Relaxed point defects in WLiO3 (P-1)

Each is one defect in a periodic cell, named by the atoms that it adds and removes. Nearby atoms may have rearranged, and its site needn't be the most stable one. Unless it was free, the lattice is the bulk crystal's, which may come from another functional.

One interstitial H atom (HLi16O48W16, charge +1), loosely relaxed in r2SCAN:
81
Lattice="-4.5392 3.2666 8.2121 -4.1831 9.1282 -0.0872 -6.7315 -3.3069 -8.3458" pbc="T T T"
W -10.115 3.364 -7.179
W -8.015 -1.205 -7.124
O -6.638 -2.3 -6.571
O -8.747 2.262 -6.608
O -10.099 4.531 -5.474
O -8.03 -0.036 -5.441
Li -7.251 1.996 -4.811
Li -9.334 6.575 -4.826
O -7.279 3.987 -4.603
O -5.197 -0.584 -4.526
O -9.292 1.811 -3.931
O -11.342 6.402 -3.945
Li -7.236 -0.749 -3.671
Li -9.316 3.782 -3.734
W -10.319 0.407 -3.058
O -8.536 5.835 -3.071
O -6.464 1.255 -3.033
W -12.343 4.996 -3.045
W -6.778 5.087 -3.003
W -4.69 0.506 -2.92
O -8.956 -0.697 -2.507
O -10.988 3.883 -2.497
O -3.318 -0.601 -2.388
O -5.437 3.952 -2.442
O -7.859 3.509 -1.928
O -9.904 8.09 -1.918
O -10.298 1.552 -1.355
W -6.494 2.432 -1.366
O -12.38 6.161 -1.359
W -8.535 6.992 -1.36
O -6.775 6.214 -1.282
O -4.703 1.673 -1.249
Li -9.602 3.686 -0.808
Li -11.58 8.112 -0.723
Li -3.867 3.583 -0.616
Li -5.945 8.157 -0.632
O -9.567 5.607 -0.455
O -7.352 0.947 -0.403
O -1.818 0.985 -0.355
O -3.917 5.555 -0.402
O -13.624 8.014 0.129
O -11.521 3.438 0.173
O -8.002 8.103 0.212
O -5.947 3.471 0.251
Li -9.646 0.774 0.38
Li -11.59 5.415 0.421
Li -3.857 0.93 0.453
Li -5.964 5.466 0.485
O -8.781 2.986 1.029
O -10.772 7.506 1.048
W -7.151 2.197 1.082
O -3.056 2.863 1.127
W -9.031 6.718 1.112
O -5.143 7.439 1.11
O -7.671 5.621 1.71
O -5.496 1.201 1.799
O -12.127 9.764 2.129
O -10.096 5.192 2.24
O -4.436 5.129 2.274
O -6.493 9.706 2.272
H -5.05 1.819 2.447
O -7.003 3.285 2.835
W -3.064 4.029 2.823
W -8.728 4.12 2.847
O -9.02 7.921 2.82
W -10.781 8.646 2.758
W -5.127 8.591 2.822
Li -6.11 5.272 3.484
Li -8.051 9.683 3.546
O -4.127 2.606 3.66
O -6.164 7.212 3.718
O -10.289 9.755 4.341
O -8.194 5.182 4.409
Li -8.227 7.133 4.626
Li -6.208 2.579 4.703
O -5.356 4.47 5.237
O -7.411 9.025 5.231
O -8.8 11.308 6.34
O -6.679 6.758 6.404
W -5.338 5.635 6.948
W -7.432 10.207 6.902

One interstitial H atom (HLi16O48W16, charge -1), loosely relaxed in r2SCAN:
81
Lattice="-4.5392 3.2666 8.2121 -4.1831 9.1282 -0.0872 -6.7315 -3.3069 -8.3458" pbc="T T T"
W -10.058 3.396 -7.166
W -8.024 -1.18 -7.149
O -6.663 -2.292 -6.598
O -8.713 2.275 -6.619
O -10.099 4.554 -5.481
O -8.014 -0.03 -5.434
Li -7.191 1.982 -4.768
Li -9.29 6.513 -4.784
O -7.307 3.922 -4.556
O -5.238 -0.647 -4.487
O -11.36 6.398 -3.981
O -9.256 1.841 -3.911
Li -9.283 3.82 -3.672
Li -7.189 -0.764 -3.622
W -12.393 5.006 -3.103
W -10.287 0.447 -3.03
O -6.432 1.265 -3.007
W -6.763 5.068 -2.98
O -8.534 5.782 -3.037
W -4.669 0.464 -2.911
O -8.921 -0.661 -2.478
O -11.035 3.888 -2.542
O -3.295 -0.618 -2.368
O -5.393 3.925 -2.427
O -7.824 3.515 -1.85
O -9.918 8.15 -1.865
O -12.377 6.162 -1.39
O -10.301 1.607 -1.326
W -6.451 2.408 -1.3
O -6.736 6.201 -1.286
W -8.564 6.936 -1.292
O -4.663 1.674 -1.228
Li -9.501 3.583 -0.686
Li -3.844 3.594 -0.68
Li -11.539 8.188 -0.708
Li -6.022 8.187 -0.704
O -9.597 5.501 -0.485
O -7.486 1.005 -0.426
O -1.829 1.018 -0.377
O -3.869 5.576 -0.4
O -13.6 8.058 0.134
O -11.544 3.481 0.171
O -6.005 3.576 0.281
Li -5.712 5.598 0.272
O -7.967 8.118 0.253
Li -11.533 5.445 0.354
Li -9.48 0.894 0.461
Li -3.898 0.915 0.509
H -7.331 4.76 0.831
W -9.061 6.748 1.037
O -8.732 2.85 1.106
O -3.061 2.895 1.135
O -5.115 7.439 1.079
O -10.841 7.464 1.057
W -6.94 2.083 1.164
O -7.581 5.395 1.535
O -5.555 1.013 1.72
O -10.03 5.151 2.236
O -12.177 9.717 2.204
O -6.513 9.72 2.24
O -4.391 5.168 2.3
W -8.743 3.989 2.819
O -9.042 7.859 2.798
W -10.815 8.584 2.784
W -5.156 8.601 2.78
O -6.962 3.238 2.878
W -3.046 4.04 2.853
Li -8.259 9.803 3.424
Li -6.146 5.224 3.457
O -4.079 2.649 3.734
O -6.188 7.203 3.66
O -10.249 9.715 4.344
O -8.17 5.121 4.361
Li -6.172 2.535 4.628
Li -8.296 7.084 4.553
O -5.33 4.507 5.242
O -7.422 9.085 5.194
O -6.704 6.777 6.374
O -8.773 11.345 6.359
W -5.34 5.672 6.941
W -7.398 10.243 6.909

One interstitial H atom (HLi16O48W16, atomic moments summing to 0.9 μB), loosely relaxed in r2SCAN:
81
Lattice="-4.5392 3.2666 8.2121 -4.1831 9.1282 -0.0872 -6.7315 -3.3069 -8.3458" pbc="T T T"
W -10.055 3.395 -7.168
W -8.02 -1.181 -7.15
O -6.661 -2.294 -6.597
O -8.707 2.277 -6.62
O -10.097 4.553 -5.484
O -8.011 -0.028 -5.441
Li -7.215 1.975 -4.779
Li -9.319 6.509 -4.806
O -7.29 3.932 -4.555
O -5.227 -0.645 -4.483
O -11.358 6.395 -3.986
O -9.251 1.839 -3.917
Li -7.214 -0.771 -3.654
Li -9.31 3.809 -3.692
W -12.388 5.004 -3.104
W -10.281 0.447 -3.03
O -6.434 1.264 -3.005
W -6.774 5.062 -2.972
O -8.538 5.794 -3.047
W -4.673 0.476 -2.914
O -8.915 -0.66 -2.477
O -11.031 3.891 -2.539
O -3.304 -0.612 -2.36
O -5.403 3.945 -2.415
O -7.82 3.506 -1.865
O -9.91 8.113 -1.876
O -12.375 6.162 -1.394
O -10.298 1.609 -1.331
W -6.446 2.411 -1.305
O -6.755 6.202 -1.272
W -8.561 6.953 -1.316
O -4.671 1.677 -1.219
Li -9.518 3.577 -0.694
Li -3.812 3.597 -0.66
Li -11.582 8.194 -0.736
Li -5.992 8.189 -0.687
O -9.563 5.513 -0.476
O -7.485 1.019 -0.425
O -1.83 1.016 -0.377
O -3.868 5.574 -0.401
O -13.595 8.056 0.129
O -11.538 3.477 0.167
O -6.013 3.574 0.281
Li -11.565 5.429 0.331
Li -5.699 5.593 0.288
O -7.986 8.086 0.253
Li -9.503 0.888 0.443
Li -3.873 0.912 0.525
H -7.351 4.784 0.845
O -10.845 7.479 1.032
O -8.725 2.851 1.11
O -3.059 2.887 1.137
W -9.097 6.74 1.071
O -5.113 7.438 1.077
W -6.943 2.09 1.168
O -7.586 5.412 1.556
O -5.566 1.022 1.733
O -10.025 5.155 2.234
O -12.166 9.703 2.195
O -6.515 9.712 2.235
O -4.388 5.166 2.292
W -8.737 3.989 2.828
W -3.046 4.037 2.848
O -9.042 7.852 2.821
W -10.806 8.595 2.784
W -5.155 8.597 2.776
O -6.963 3.24 2.884
Li -8.227 9.811 3.444
Li -6.119 5.228 3.463
O -4.077 2.648 3.735
O -6.187 7.202 3.66
O -10.273 9.715 4.347
O -8.176 5.125 4.368
Li -6.153 2.549 4.643
Li -8.263 7.095 4.581
O -5.326 4.503 5.242
O -7.42 9.078 5.196
O -6.702 6.773 6.372
O -8.772 11.341 6.353
W -5.339 5.668 6.938
W -7.399 10.24 6.905
